Relaxed structures: amorphous SiO2/HfO2 with an oxide layer of 50% Li and 50% Pr

Each slab has the added oxide between SiO2 below and HfO2 above. Learned potentials melted, quenched and relaxed it. DFT then relaxed only its middle, for up to 12 steps.

A slab (Hf24Li4O104Pr4Si24), relaxed in r2SCAN:
160
Lattice="10.5 0 0 0 10.5 0 0 0 28" pbc="T T F"
O 4.412 6.795 5.038
O 7.144 5.593 5.139
O 6.762 8.245 5.177
O 9.366 8.758 5.186
O 7.743 0.365 5.372
O 1.712 7.989 5.368
O 9.973 4.476 5.62
O 1.966 5.513 5.574
Si 6.051 6.814 5.553
Si 2.872 6.86 5.758
Si 7.913 9.271 5.766
O 7.751 3.126 5.917
Si 8.308 4.665 5.943
O 5.55 1.588 6.047
Si 0.274 8.526 6.006
Si 7.18 1.645 6.247
Si 0.908 4.649 6.48
O 0.64 10.018 6.497
O 3.124 0.401 6.598
O 1.903 3.441 7.003
Si 4.538 0.977 7.165
O 5.881 6.712 7.165
O 10.245 7.582 7.206
O 8.402 5.485 7.34
O 3.268 7.054 7.336
O 7.734 9.245 7.415
Si 1.796 0.036 7.468
O 4.245 4.676 7.54
O 7.498 1.3 7.825
O 0.429 5.288 7.912
Si 4.544 6.226 7.923
Si 3.195 3.532 8.015
Si 9.655 6.299 7.991
O 5.365 10.351 8.016
O 4.045 2.17 8.123
O 1.057 1.199 8.363
Si 6.973 10.341 8.374
O 2.264 9.379 8.514
O 2.316 3.581 9.399
O 4.936 6.348 9.446
O 9.176 6.706 9.424
Si 1.066 2.373 9.511
O 10.211 3.159 9.789
Li 0.694 4.855 9.89
O 7.267 9.944 9.924
Si 2.74 9.457 10.133
O 3.859 0.048 10.384
O 3.229 7.934 10.551
Si 4.59 7.137 10.812
O 1.596 1.723 10.866
Si 8.91 6.477 11.009
O 5.793 8.125 11.218
O 1.486 9.698 11.192
Si 7.156 9.007 11.294
Li 6.238 4.685 11.404
O 8.018 5.225 11.403
O 10.463 6.086 11.418
O 6.419 2.826 11.474
O 8.382 7.948 11.47
Pr 4.337 1.848 11.766
Pr 8.645 2.839 11.754
O 4.528 5.83 11.793
Si 1.158 0.6 11.969
O 10.123 0.682 12.453
O 7.184 9.98 12.599
O 0.542 3.902 12.844
Si 0.617 5.517 12.801
O 2.131 6.037 12.765
O 2.149 1.155 13.14
O 3.352 3.739 13.094
Si 3.584 5.354 13.087
O 4.896 0.571 13.477
Si 6.133 10.205 13.929
O 10.273 6.125 14.024
O 8.845 2.584 14.108
Hf 1.629 2.818 14.257
O 4.212 6.061 14.347
Li 4.08 7.912 14.384
O 5.774 8.719 14.467
Pr 9.428 0.051 14.706
O 7.072 0.492 15.033
Si 10.378 7.165 15.25
O 9.07 8.097 15.173
O 1.284 7.942 15.283
O 0.895 1.237 15.423
Si 9.025 3.491 15.412
O 0.103 3.904 15.569
O 2.689 3.629 15.747
O 7.983 4.735 15.661
Li 3.997 5.17 15.844
Pr 6.939 7.993 16.349
O 8.586 2.502 16.728
O 0.02 6.351 16.778
O 8.284 9.934 16.925
O 5.624 5.945 16.994
O 2.877 9.621 17.028
O 5.761 2.693 17.075
Hf 1.53 4.511 17.137
O 2.771 6.232 17.064
O 0.291 9.628 17.122
O 5.634 9.821 17.094
Hf 6.914 0.867 17.234
Hf 1.534 0.736 17.276
Hf 6.826 4.373 17.294
Hf 1.715 8.007 17.339
O 0.876 2.642 17.673
O 3.197 1.127 18.442
O 8.383 7.782 18.396
O 3.196 4.245 18.454
O 8.422 4.499 18.517
Hf 9.627 2.627 18.619
Hf 4.296 6.248 18.608
Hf 9.401 9.647 18.584
Hf 4.327 9.656 18.573
Hf 4.408 2.683 18.677
Hf 9.56 6.24 18.672
O 8.337 1.032 18.802
O 3.128 7.939 18.861
O 0.441 4.648 19.012
O 0.414 7.871 19.041
O 5.581 7.892 19.03
O 0.349 0.762 19.064
O 5.682 0.928 19.076
O 5.696 4.436 19.113
O 4.494 2.681 20.734
O 9.748 2.68 20.71
O 4.493 6.18 20.733
O 9.746 6.179 20.71
O 4.493 9.68 20.733
O 9.746 9.679 20.71
O 1.776 2.673 20.919
O 7.021 2.683 20.917
O 1.775 6.175 20.916
O 7.02 6.18 20.918
O 1.776 9.676 20.919
O 7.018 9.681 20.92
Hf 0.661 0.925 21.198
Hf 5.906 0.931 21.215
Hf 0.661 4.424 21.195
Hf 5.906 4.43 21.216
Hf 0.66 7.926 21.195
Hf 5.906 7.929 21.215
Hf 3.241 2.674 22.317
Hf 8.498 2.679 22.297
Hf 3.24 6.175 22.314
Hf 8.498 6.178 22.297
Hf 3.241 9.674 22.317
Hf 8.497 9.679 22.297
O 2.093 0.924 22.738
O 4.536 0.928 22.689
O 7.35 0.932 22.732
O 9.789 0.929 22.665
O 2.093 4.425 22.733
O 4.537 4.428 22.691
O 7.351 4.431 22.733
O 9.791 4.426 22.665
O 2.093 7.924 22.733
O 4.537 7.926 22.69
O 7.351 7.929 22.732
O 9.79 7.93 22.664

A slab (Hf24Li4O104Pr4Si24), relaxed in r2SCAN:
160
Lattice="10.5 0 0 0 10.5 0 0 0 29" pbc="T T F"
O 4.008 6.889 5.481
O 0.987 2.714 5.619
O 1.86 5.415 5.607
O 1.375 8.033 5.664
O 0.278 0.039 5.811
O 5.607 4.732 5.851
O 6.736 7.254 5.865
O 9.162 8.438 6.019
Si 2.464 6.873 6.077
O 5.872 1.86 6.202
Si 0.933 4.253 6.24
Si 5.41 6.345 6.175
O 9.908 4.815 6.346
Si 0.179 8.973 6.317
Si 1.073 1.298 6.47
O 6.916 9.828 6.464
O 2.594 0.757 6.691
Si 6.163 3.413 6.668
O 7.766 3.491 6.687
Si 7.649 8.38 6.656
Si 6.219 0.589 7.199
Si 8.824 4.387 7.486
O 2.664 7.051 7.697
O 1.383 4.031 7.769
O 5.21 6.527 7.773
O 4.829 0.07 7.895
O 0.377 8.959 7.916
O 0.527 1.597 8
Si 3.307 0.58 8.146
O 5.564 3.476 8.169
O 8.032 5.595 8.166
O 7.292 1.156 8.311
O 7.77 8.082 8.267
Si 3.836 6.4 8.624
Si 0.557 3.048 8.748
O 9.531 3.603 8.726
O 3.46 4.846 8.747
O 3.392 2.081 8.769
Si 4.21 3.451 9.032
O 2.446 10.055 9.109
Si 7.9 6.79 9.211
Si 0.746 9.662 9.303
O 9.823 0.048 9.607
Si 8.289 0.76 9.704
O 4.055 7.125 10.029
O 9.192 6.989 10.111
O 1.233 3.117 10.189
O 6.653 6.443 10.181
O 0.822 8.523 10.458
O 7.352 10.14 10.473
O 4.549 3.518 10.633
O 0.95 5.807 10.586
O 8.523 2.038 10.697
Si 0.079 7.151 10.919
Si 5.332 6.862 10.984
Si 1.107 4.336 11.273
O 5.682 8.278 11.7
Si 6.724 9.62 11.851
Si 4.134 4.219 12.043
Si 8.919 2.811 12.143
O 10.25 3.937 12.064
O 2.495 4.394 12.103
O 4.862 5.753 12.091
O 10.214 7.174 12.479
O 7.82 3.844 12.647
O 5.81 0.092 12.699
O 7.806 8.903 12.843
Li 9.065 5.328 12.99
O 9.411 1.697 13.194
O 4.557 3.391 13.338
Hf 9.435 8.467 13.896
O 3.44 9.052 14.032
O 0.692 9.436 14.033
Li 6.661 3.672 14.068
Pr 5.475 8.152 14.173
Pr 4.591 1.055 14.364
O 8.947 6.733 14.736
Si 2.125 9.544 14.818
O 2.303 0.649 15.059
Pr 10.37 1.27 15.179
Li 4.188 3.915 15.15
O 6.071 6.23 15.376
O 8.869 9.693 15.431
O 5.651 2.633 15.595
O 5.982 9.824 15.556
O 7.985 3.995 15.735
O 1.015 3.101 16.15
O 3.615 5.413 16.166
O 1.96 8.731 16.225
Hf 8.073 5.937 16.265
Si 5.027 6.002 16.636
Hf 7.484 9.828 16.875
Hf 7.086 2.702 16.952
Pr 1.452 6.235 17.027
O 8.601 1.278 17.072
O 9.717 5.432 17.311
O 7.767 7.779 17.322
O 4.867 7.429 17.371
O 5.959 4.88 17.46
O 0.615 0.742 17.74
O 10.441 8.058 17.735
O 6.162 0.926 17.752
Hf 1.554 2.633 17.904
O 3.404 2.159 18.106
Hf 1.488 9.324 18.157
O 1.445 4.529 18.62
O 3.321 9.977 18.65
O 7.996 3.481 18.703
O 2.423 7.541 18.771
O 8.26 9.786 18.88
Hf 9.508 0.848 19.063
Hf 4.714 1.023 19.089
Hf 9.036 7.835 19.105
Hf 9.753 4.655 19.161
Hf 4.299 8.115 19.19
Hf 6.464 4.707 19.402
O 8.027 6.001 19.363
O 10.496 2.667 19.576
O 5.527 2.881 19.767
O 5.248 6.301 19.791
O 10.498 6.406 19.811
O 5.47 9.688 19.798
O 0.178 9.803 19.755
Li 2.672 4.88 20.017
O 4.049 1.055 21.389
O 9.299 1.058 21.378
O 4.049 4.554 21.39
O 9.303 4.56 21.375
O 4.045 8.062 21.39
O 9.299 8.069 21.375
O 1.331 1.059 21.581
O 6.577 1.056 21.583
O 1.331 4.556 21.577
O 6.577 4.559 21.576
O 1.328 8.06 21.582
O 6.575 8.059 21.577
Hf 0.216 2.807 21.86
Hf 5.463 2.807 21.87
Hf 0.218 6.308 21.859
Hf 5.462 6.308 21.87
Hf 0.214 9.811 21.863
Hf 5.46 9.808 21.873
Hf 2.8 1.056 22.975
Hf 8.054 1.057 22.966
Hf 2.799 4.554 22.973
Hf 8.053 4.559 22.96
Hf 2.799 8.057 22.976
Hf 8.052 8.059 22.962
O 4.097 2.803 23.346
O 9.347 2.809 23.331
O 4.098 6.306 23.346
O 9.35 6.311 23.328
O 9.348 9.811 23.338
O 1.652 2.808 23.397
O 6.908 2.811 23.391
O 1.655 6.305 23.391
O 6.909 6.31 23.39
O 1.653 9.809 23.397
O 4.096 9.807 23.351
O 6.907 9.806 23.395

A slab (Hf24Li4O104Pr4Si24), relaxed in r2SCAN:
160
Lattice="10.5 0 0 0 10.5 0 0 0 28" pbc="T T F"
O 7.545 0.778 5.074
O 10.329 0.141 5.19
O 1.851 8.677 5.302
O 4.796 1.503 5.418
O 2.401 5.958 5.52
O 2.276 0.732 5.568
O 6.737 3.185 5.586
Si 8.825 0.057 5.802
Si 6.364 1.635 5.831
O 4.416 7.71 5.803
O 8.548 8.969 5.797
Si 1.202 10.078 5.895
O 6.147 5.694 5.998
Si 2.773 7.508 5.955
O 2.776 3.269 6.078
Si 3.366 1.736 6.185
O 0.393 4.509 6.534
Si 2.027 4.667 6.488
Si 6.69 4.343 6.698
O 9.346 6.672 6.739
Si 5.548 6.995 6.759
Si 8.456 7.984 7.063
O 8.212 4.478 7.241
O 8.913 0.657 7.335
Si 9.656 5.201 7.349
O 6.854 7.806 7.271
O 6.475 1.238 7.413
O 0.888 9.844 7.486
O 2.497 7.604 7.555
O 3.584 1.217 7.7
O 5.593 3.934 7.841
O 2.55 5.073 7.976
O 4.798 6.534 8.12
Si 7.773 1.135 8.397
O 9.142 8.653 8.368
Si 3.217 6.475 8.466
Si 5.049 0.781 8.781
Si 0.05 9.358 8.788
O 10.115 5.268 8.897
O 8.14 2.473 9.222
Li 2.639 10.26 9.229
O 6.806 0.223 9.331
Si 5.363 3.764 9.438
O 4.418 10.041 9.506
O 10.054 0.179 9.557
O 5.133 2.185 9.598
O 0.226 2.621 9.733
O 1.259 8.846 9.753
O 4.117 4.672 9.953
O 2.638 6.793 9.958
Si 0.006 4.181 10.097
O 6.638 4.267 10.323
Si 0.27 1.216 10.564
O 1.859 0.853 10.706
Si 7.797 3.149 10.731
O 1.461 4.567 10.706
Si 1.457 7.589 10.779
O 10.384 7.207 10.982
O 8.065 8.816 11.002
O 9.186 4.08 11.121
Si 3.017 4.327 11.127
O 3.484 2.844 11.49
Pr 6.342 10.269 11.719
O 7.259 2.095 11.762
Si 9.131 7.977 11.807
O 9.914 1.053 11.911
Si 2.768 1.458 11.988
O 2.138 7.681 12.281
O 3.816 0.344 12.437
O 3.352 5.349 12.369
O 8.347 6.821 12.65
O 1.632 2.079 12.924
O 9.922 8.994 12.89
Pr 5.98 6.146 13.023
O 0.76 5.556 13.114
Si 9.553 0.11 13.216
Si 2.171 6.237 13.178
O 5.762 8.502 13.274
O 7.389 4.427 13.447
O 7.963 10.497 13.479
Hf 9.303 4.961 13.575
Li 6.991 2.497 13.741
Pr 3.446 9.291 14.304
O 10.342 0.6 14.516
O 2.857 6.598 14.597
O 9.996 3.497 14.664
Hf 1.096 2.256 14.815
Pr 7.87 8.45 14.812
O 5.772 1.654 15.017
O 9.306 6.34 15.002
O 2.78 0.958 15.074
Li 4.017 2.465 15.207
O 2.475 3.773 15.202
O 6.274 6.701 15.247
O 1.89 9.14 16.007
Hf 2.753 5.361 16.305
O 4.488 9.682 16.52
O 7.492 10.056 16.527
O 4.595 4.433 16.622
Hf 5.843 0.768 16.687
O 7.748 4.947 16.905
Hf 9.466 5.975 16.899
Hf 2.414 0.222 16.958
O 1.109 1.855 17.029
O 0.835 5.134 16.954
Hf 5.893 6.014 17.053
O 8.861 7.758 17.203
O 3.926 6.856 17.339
Li 9.764 0.785 17.38
O 3.985 1.652 17.414
O 6.389 2.291 17.948
O 9.413 2.451 18.051
O 6.276 7.574 18.212
Hf 4.498 3.299 18.329
Hf 0.666 3.485 18.273
Hf 4.439 8.631 18.303
Hf 7.858 9.096 18.311
Hf 7.85 3.539 18.377
O 2.644 4.213 18.536
O 6.021 4.724 18.823
O 9.599 4.857 18.789
O 2.841 9.863 18.757
O 5.995 10.046 18.77
O 9.419 10.133 18.803
O 0.838 3.508 20.436
O 4.339 3.508 20.434
O 7.841 3.51 20.432
O 0.831 8.759 20.429
O 4.34 8.758 20.429
O 7.85 8.76 20.429
O 0.838 0.786 20.623
O 4.339 0.783 20.625
O 7.841 0.786 20.62
O 0.836 6.034 20.625
O 4.338 6.033 20.626
O 7.838 6.035 20.621
Hf 2.585 4.918 20.919
Hf 6.089 4.919 20.916
Hf 9.586 4.917 20.917
Hf 2.586 10.172 20.912
Hf 6.092 10.171 20.911
Hf 9.589 10.167 20.914
Hf 0.838 2.252 22.018
Hf 4.339 2.255 22.016
Hf 7.841 2.253 22.014
Hf 0.835 7.506 22.013
Hf 4.338 7.505 22.012
Hf 7.84 7.505 22.012
O 2.588 1.106 22.44
O 6.09 1.106 22.439
O 9.589 1.102 22.441
O 2.589 3.548 22.392
O 6.09 3.547 22.387
O 9.584 3.545 22.39
O 2.587 6.359 22.441
O 6.089 6.357 22.439
O 9.586 6.354 22.441
O 2.585 8.798 22.38
O 6.091 8.798 22.381
O 9.589 8.797 22.392

A slab (Hf24Li4O104Pr4Si24), relaxed in r2SCAN:
160
Lattice="10.5 0 0 0 10.5 0 0 0 28" pbc="T T F"
O 6.318 6.711 5.138
O 3.939 5.173 5.161
O 8.316 8.392 5.317
O 1.421 1.264 5.392
O 9.181 1.003 5.458
O 1.202 4.577 5.457
O 3.978 0.631 5.593
O 5.67 9.144 5.625
O 0.269 9.429 5.593
O 8.992 4.563 5.655
O 10.44 6.802 5.664
O 6.534 1.057 5.817
Si 5.37 5.598 5.83
Si 6.825 8.054 5.9
Si 0.126 0.5 5.976
O 6.305 4.277 5.986
Si 2.709 4.539 6.049
Si 9.786 8.22 6.023
Si 10.389 5.257 6.137
Si 5.329 0.082 6.267
Si 2.78 1.459 6.261
O 3.137 3.019 6.346
Si 7.97 1.132 6.54
Si 7.769 4.099 6.645
O 8.038 2.604 7.175
O 4.993 6.322 7.231
O 2.613 5.385 7.433
O 7.034 8.044 7.528
O 0.086 0.824 7.588
O 9.595 8.329 7.639
O 8.042 10.459 7.652
O 2.591 0.856 7.762
O 10.423 5.112 7.772
O 5.168 0.045 7.89
O 7.86 4.992 7.994
Si 8.206 8.943 8.217
Si 3.793 6.082 8.274
O 3.133 7.588 8.542
Si 1.27 0.757 8.689
Si 9.235 4.966 8.864
O 1.449 9.727 9.232
Si 4.966 0.256 9.462
O 9.412 3.534 9.62
O 4.413 5.548 9.645
Si 2.62 8.669 9.626
O 4.438 1.759 9.691
O 8.268 9.031 9.821
O 0.796 1.707 9.914
O 9.202 6.113 9.98
O 3.972 9.581 10.071
O 6.307 0.103 10.318
O 8.772 1.058 10.453
Si 9.848 2.253 10.478
Si 7.813 10.282 10.799
O 6.714 6.222 10.906
Si 4.347 2.681 11.026
Si 5.295 5.381 11.027
O 2.174 7.969 10.982
O 5.563 3.773 11.119
O 2.944 3.399 11.155
Si 8.29 6.181 11.344
Li 0.334 8.198 11.614
O 10.032 2.688 12.066
O 8.432 4.793 12.173
O 8.936 7.383 12.182
O 4.52 1.617 12.279
O 4.521 6.032 12.276
O 7.829 9.894 12.336
Pr 4.034 8.223 12.392
O 2.427 0.154 12.946
Si 9.427 3.918 13.077
Pr 2.017 3.013 13.176
O 10.449 9.634 13.259
Si 3.907 0.753 13.503
O 0.303 4.685 13.473
O 2.064 8.16 13.613
Hf 8.619 8.645 13.809
Li 9.545 0.95 13.903
Si 1.439 9.662 13.902
O 4.746 9.977 13.956
O 8.614 3.329 14.349
O 6.755 7.884 14.426
O 0.504 1.996 14.612
O 3.497 1.745 14.68
Pr 1.285 6.367 14.835
Li 6.348 9.896 14.949
O 9.589 7.258 14.991
O 8.366 10.269 15.097
O 2.351 4.194 15.396
O 1.559 9.966 15.46
O 3.741 7.137 15.825
Hf 5.847 7.089 15.954
Hf 0.737 3.076 16.162
O 7.545 5.576 16.236
Hf 8.216 3.626 16.326
O 10 4.751 16.521
O 7.278 1.82 16.629
O 5.473 9.028 16.628
Pr 3.411 0.146 16.665
O 5.103 5.202 16.801
Hf 9.221 6.76 16.932
Hf 8.776 0.352 17.016
O 4.756 2.069 16.994
O 0.938 7.132 17.008
O 9.688 2.211 17.127
Hf 3.591 3.754 17.085
O 9.335 8.856 17.097
O 2.087 2.256 17.392
Hf 2.971 7.019 17.646
O 7.029 7.234 17.86
O 2.57 5.142 18.017
O 2.393 8.945 18.123
O 7.379 3.744 18.33
O 7.356 0.064 18.444
Hf 6.11 1.9 18.368
Hf 0.403 8.773 18.428
Hf 6.176 5.309 18.494
Hf 6.088 9.024 18.53
Li 0.823 1.631 18.741
O 10.158 0.124 18.774
O 4.805 0.138 18.874
O 4.825 3.698 18.929
O 4.663 7.187 18.877
O 9.771 7.144 18.951
O 0.664 1.891 20.57
O 5.914 1.892 20.572
O 0.664 5.401 20.567
O 5.915 5.397 20.571
O 0.666 8.899 20.569
O 5.915 8.898 20.571
O 3.387 1.902 20.765
O 8.636 1.902 20.765
O 3.387 5.401 20.766
O 8.636 5.401 20.764
O 3.387 8.9 20.764
O 8.638 8.9 20.765
Hf 4.503 0.151 21.054
Hf 9.753 0.151 21.052
Hf 4.501 3.651 21.058
Hf 9.75 3.653 21.054
Hf 4.502 7.152 21.055
Hf 9.753 7.151 21.052
Hf 1.917 1.898 22.154
Hf 7.167 1.899 22.156
Hf 1.916 5.4 22.154
Hf 7.167 5.4 22.156
Hf 1.916 8.899 22.154
Hf 7.168 8.899 22.155
O 0.623 0.151 22.526
O 5.874 0.151 22.527
O 5.874 3.65 22.529
O 0.624 3.652 22.523
O 0.623 7.152 22.526
O 5.874 7.154 22.527
O 8.315 0.15 22.578
O 3.064 0.15 22.578
O 3.064 3.65 22.581
O 8.315 3.652 22.581
O 3.064 7.15 22.579
O 8.316 7.149 22.58

A slab (Hf24Li4O104Pr4Si24), relaxed in r2SCAN:
160
Lattice="10.5 0 0 0 10.5 0 0 0 29" pbc="T T F"
O 1.486 5.811 5.446
O 1.448 0.438 5.74
O 2.027 2.975 5.702
O 0.643 8.482 5.803
O 9.312 0.175 6.121
O 3.98 1.221 6.117
O 10.128 4.132 6.199
Si 1.259 4.335 6.16
O 6.756 0.891 6.283
Si 2.407 1.551 6.436
Si 1.515 7.2 6.355
O 5.111 9.277 6.364
Si 0.287 9.986 6.362
O 3.102 7.544 6.569
Si 5.26 0.381 6.688
Si 8.188 0.898 7.095
Si 4.492 8.036 7.247
O 8.543 2.497 7.422
O 7.865 5.227 7.376
O 5.612 6.841 7.443
Si 9.067 4.085 7.454
O 1.867 4.511 7.663
O 0.76 6.857 7.761
O 0.387 9.993 7.985
O 2.063 1.444 8.066
Si 6.961 6.324 8.241
O 5.217 0.581 8.289
O 8.077 10.421 8.44
Si 0.943 5.465 8.583
O 10.018 4.666 8.705
O 7.754 7.709 8.674
O 4.125 8.691 8.704
Si 0.948 0.635 8.986
Si 7.859 9.154 9.392
Si 4.861 9.972 9.397
O 10.316 1.73 9.536
O 6.574 5.521 9.601
O 1.881 5.552 9.896
O 6.324 9.317 9.988
O 1.219 10.267 10.319
O 8.22 3.467 10.442
O 9.135 9.141 10.406
O 0.89 7.716 10.583
O 4.103 0.026 10.679
Si 9.626 2.604 10.822
Li 1.959 3.689 10.769
Si 7.307 4.759 10.906
Si 0.195 9.134 10.92
Si 2.08 6.727 11.043
O 0.221 3.628 11.328
O 3.567 7.231 11.281
O 8.019 5.92 11.743
O 5.983 4.349 11.788
O 9.116 1.552 11.997
O 5.245 1.874 12.095
O 3.431 3.879 12.139
Pr 5.705 7.439 12.103
Si 4.632 0.358 12.232
Li 9.854 5.154 12.191
O 1.568 5.902 12.384
O 0.231 9.254 12.498
Si 4.99 3.372 12.635
O 5.736 9.744 12.624
Si 2.595 4.886 13.156
O 3.435 0.394 13.285
Si 9.049 1.683 13.645
O 9.65 3.168 13.951
O 3.684 5.742 13.955
O 1.708 3.865 14.06
Si 0.064 9.48 14.073
O 10.177 0.572 14.222
O 5.091 3.532 14.228
Li 6.753 10.393 14.186
O 7.672 1.5 14.411
O 5.359 7.665 14.376
O 9.536 8.37 14.592
Si 0.277 3.812 14.927
O 1.462 9.338 14.865
Pr 2.216 1.134 15.035
O 10.261 5.322 15.132
Pr 3.163 7.836 15.376
O 7.406 6.518 15.606
Si 6.386 7.798 15.601
O 7.056 9.252 15.665
Hf 4.022 4.526 15.791
Hf 9.418 6.931 15.902
O 0.642 2.683 16.018
O 3.353 2.764 16.131
O 2.446 5.872 16.065
Pr 6.898 2.488 16.765
O 5.652 4.641 16.984
O 5.599 7.654 17.052
O 5.573 0.579 17.227
O 0.258 7.406 17.244
O 8.301 0.743 17.529
O 8.339 4.515 17.484
O 2.654 0.798 17.558
O 8.254 7.771 17.622
O 2.927 7.948 17.672
Hf 7.013 9.704 17.749
Hf 1.915 2.797 17.848
O 0.659 4.457 17.852
O 3.189 4.489 17.867
Hf 7.023 6.023 17.874
Hf 1.758 6.15 18.079
Li 1.884 9.648 18.277
Hf 4.286 0.774 18.921
O 5.527 2.577 18.862
O 0.162 9.667 18.941
O 0.315 2.279 18.95
Hf 9.577 4.313 19.133
Hf 9.687 7.932 19.148
O 5.557 9.501 19.147
Hf 9.486 0.832 19.186
Hf 4.583 4.254 19.246
O 5.548 6.098 19.234
Hf 4.288 7.907 19.177
O 0.269 6.252 19.51
O 3.076 2.58 19.577
O 8.371 2.657 19.625
O 8.221 6.024 19.573
O 8.184 9.569 19.578
O 3.029 6.224 19.678
O 3.126 9.618 19.668
O 4.191 0.858 21.268
O 9.438 0.868 21.256
O 4.195 4.361 21.266
O 9.44 4.365 21.26
O 4.195 7.853 21.271
O 9.442 7.862 21.261
O 1.664 0.853 21.452
O 6.91 0.868 21.46
O 1.664 4.353 21.454
O 6.913 4.37 21.465
O 1.669 7.852 21.459
O 6.913 7.865 21.463
Hf 2.781 2.605 21.745
Hf 8.026 2.617 21.745
Hf 2.783 6.101 21.749
Hf 8.028 6.117 21.749
Hf 8.025 9.617 21.743
Hf 2.781 9.604 21.75
Hf 0.191 0.856 22.84
Hf 0.192 4.353 22.843
Hf 0.193 7.854 22.845
Hf 5.442 0.863 22.854
Hf 5.442 4.363 22.856
Hf 5.444 7.861 22.858
O 4.148 2.613 23.223
O 9.398 2.613 23.216
O 4.145 6.105 23.231
O 9.396 6.111 23.222
O 4.145 9.61 23.229
O 9.395 9.617 23.214
O 1.34 2.602 23.267
O 6.591 2.614 23.276
O 1.337 6.1 23.268
O 6.59 6.117 23.282
O 1.336 9.603 23.267
O 6.588 9.614 23.273

A slab (Hf24Li4O104Pr4Si24), relaxed in r2SCAN:
160
Lattice="10.5 0 0 0 10.5 0 0 0 29" pbc="T T F"
O 1.109 0.936 5.532
O 3.78 10.468 5.453
O 9.047 0.356 5.743
O 6.567 9.819 5.712
O 8.426 7.992 5.87
Si 2.573 0.771 6.213
Si 8.095 9.594 6.244
Si 10.237 1.318 6.367
O 10.096 2.97 6.377
O 6.473 6.124 6.369
Si 5.128 10.182 6.377
O 3.135 2.263 6.551
O 8.878 5.301 6.616
Si 7.968 6.648 6.726
O 5.051 3.951 6.897
O 5.435 1.147 7.059
Si 4.541 2.48 7.347
Si 9.962 4.317 7.339
O 4.681 8.892 7.262
Si 5.628 5.337 7.52
O 0.673 5.413 7.619
O 2.347 10.496 7.648
O 10.433 0.871 7.922
O 8.275 9.634 7.857
O 2.32 7.533 8.037
O 4.578 6.407 8.127
O 7.896 7.128 8.295
Si 3.906 7.888 8.276
Si 0.96 6.769 8.513
O 10.276 7.886 8.5
O 6.603 4.826 8.718
Si 1.273 0.52 8.753
O 9.624 3.639 8.786
Si 8.754 8.41 8.809
O 4.354 2.448 8.954
O 1.713 2.072 9.132
Si 3.02 2.675 9.844
O 3.985 8.431 9.792
O 1.206 6.348 10.05
O 1.517 10.236 10.141
O 2.729 4.183 10.301
Si 6.714 4.927 10.335
Si 9.473 3.469 10.389
O 8.404 8.564 10.39
O 8.071 4.151 10.794
O 6.746 6.5 10.777
O 9.584 1.925 10.954
O 5.486 4.206 11.047
Si 1.528 5.088 11.01
O 3.328 1.667 11.101
O 0.187 4.223 11.106
Si 4.396 8.578 11.345
O 5.978 9.017 11.304
Si 2.332 0.398 11.43
Si 7.219 7.94 11.361
Li 5.408 2.385 11.576
O 3.388 9.783 12.001
O 1.201 0.962 12.404
O 2.052 5.473 12.444
O 4.219 7.423 12.401
Si 10.138 1.511 12.457
Pr 4.323 5.078 12.843
O 7.634 7.662 12.904
O 9.322 0.243 13.084
O 5.422 2.701 13.354
O 9.941 2.768 13.432
Li 1.238 6.084 13.973
Li 7.273 2.31 14.315
O 5.936 5.95 14.286
Si 6.801 7.342 14.299
Pr 3.822 9.279 14.549
Si 9.371 0.084 14.726
O 3.686 1.073 14.744
Si 4.606 2.375 14.721
O 5.912 8.601 14.698
O 2.185 7.498 14.831
O 3.829 3.864 14.972
O 7.934 0.66 15.24
O 0.9 4.637 15.204
O 9.838 9.092 15.164
O 10.475 1.076 15.395
Hf 10.066 3.124 15.422
O 8.226 3.771 15.464
O 7.866 6.941 15.495
O 5.873 2.281 15.809
Pr 6.328 4.669 16.252
Si 2.147 7.54 16.431
Li 0.924 10.377 16.512
Hf 2.361 4.327 16.569
Hf 9.204 7.836 16.591
O 3.222 6.33 16.918
O 2.67 9.019 16.864
Hf 7.068 1.062 17.035
O 0.914 2.96 17.113
O 0.666 7.13 17.077
O 3.853 3.291 17.413
O 5.691 10.229 17.444
O 8.416 9.414 17.451
O 8.774 2.352 17.814
O 5.8 6.117 18.183
O 8.925 6.417 18.201
O 0.433 10.085 18.276
O 6.205 2.565 18.433
O 1.959 4.919 18.585
Hf 3.778 6.234 18.972
Hf 0.615 2.683 19.067
O 2.352 1.789 19.25
Hf 4.262 2.641 19.165
Hf 0.431 6.28 19.156
O 7.476 0.523 19.337
O 2.167 7.377 19.332
Hf 5.965 9.637 19.316
Pr 2.412 9.748 19.312
Hf 9.237 9.79 19.252
Hf 7.299 6.348 19.459
Hf 7.904 2.617 19.566
O 7.479 8.354 19.689
O 10.222 4.384 19.82
O 4.624 8.072 19.779
O 4.648 0.697 19.883
O 9.845 1.266 19.931
O 4.38 4.517 19.914
O 7.569 4.492 19.946
O 10.098 8.031 19.918
O 0.868 2.74 21.496
O 6.121 2.74 21.502
O 0.871 6.236 21.494
O 6.12 6.242 21.503
O 0.87 9.737 21.496
O 6.123 9.737 21.5
O 3.595 2.743 21.698
O 8.841 2.741 21.69
O 3.593 6.244 21.697
O 8.843 6.244 21.689
O 3.593 9.745 21.698
O 8.845 9.741 21.69
Hf 4.709 0.993 21.989
Hf 9.958 0.993 21.978
Hf 4.709 4.495 21.987
Hf 9.958 4.492 21.976
Hf 4.707 7.995 21.988
Hf 9.959 7.992 21.977
Hf 2.122 2.742 23.082
Hf 7.375 2.74 23.084
Hf 2.121 6.24 23.083
Hf 7.376 6.242 23.084
Hf 2.12 9.741 23.084
Hf 7.377 9.739 23.084
O 0.829 0.992 23.451
O 3.269 0.993 23.513
O 6.083 0.991 23.459
O 8.524 0.991 23.506
O 0.828 4.492 23.45
O 3.27 4.492 23.51
O 6.082 4.494 23.459
O 8.522 4.492 23.503
O 0.828 7.992 23.451
O 3.267 7.992 23.511
O 6.081 7.997 23.458
O 8.524 7.99 23.507
